Relaxed structures: Fm-3m Cu(110) on F-43m GaSb(110)

3 cells of Cu(110) on 1 of GaSb(110), with [1-1-2] along [1-10]; the film is strained by −1.2% and −1.2% in the plane and +1.1% along its normal. The learned potential PET-MAD placed the film on the substrate, for up to three pairs of terminations. DFT then relaxed up to 6 Å on each side of the interface, with the rest of the substrate held and the rest of the film rigid, and the same atoms of each slab alone.

The slab of F-43m GaSb(110) alone (11 Ga and 11 Sb atoms), relaxed in r2SCAN+rVV10:
22
Lattice="4.3202 0 0 0 6.1097 0 0 0 35.84" pbc="T T F"
Sb 2.155 1.736 6.846
Ga 4.313 0.458 7.626
Ga 2.165 3.026 9.184
Sb 0.003 4.568 9.312
Sb 2.163 1.552 11.419
Ga 0.003 0.015 11.454
Ga 2.16 3.055 13.6
Sb 0 4.582 13.6
Ga 0 0 15.76
Sb 2.16 1.527 15.76
Ga 2.16 3.055 17.921
Sb 0 4.582 17.921
Ga 0 0 20.081
Sb 2.16 1.527 20.081
Ga 2.16 3.055 22.241
Sb 0 4.582 22.241
Ga 4.319 0.011 24.386
Sb 2.159 1.548 24.422
Sb 4.313 4.565 26.534
Ga 2.154 3.025 26.655
Ga 4.306 0.456 28.215
Sb 2.147 1.733 28.994

The strained slab of Fm-3m Cu(110) alone (30 Cu atoms), relaxed in r2SCAN+rVV10:
30
Lattice="4.3202 0 0 0 6.1097 0 0 0 25.6" pbc="T T F"
Cu 4.008 1.61 7.169
Cu 1.128 3.646 7.17
Cu 2.567 5.684 7.17
Cu 1.848 1.61 8.328
Cu 3.288 3.647 8.326
Cu 0.407 5.683 8.327
Cu 4.009 1.611 9.645
Cu 1.128 3.647 9.646
Cu 2.568 5.684 9.646
Cu 1.849 1.61 10.899
Cu 3.288 3.647 10.898
Cu 0.408 5.684 10.898
Cu 4.008 1.61 12.166
Cu 1.128 3.647 12.166
Cu 2.568 5.683 12.167
Cu 1.848 1.61 13.43
Cu 3.288 3.646 13.43
Cu 0.408 5.683 13.43
Cu 4.008 1.609 14.681
Cu 1.127 3.646 14.681
Cu 2.567 5.683 14.681
Cu 1.85 1.613 15.933
Cu 3.289 3.649 15.933
Cu 0.409 5.686 15.933
Cu 4.008 1.61 17.231
Cu 1.127 3.647 17.231
Cu 2.567 5.683 17.231
Cu 1.846 1.61 18.391
Cu 3.286 3.646 18.391
Cu 0.406 5.683 18.391
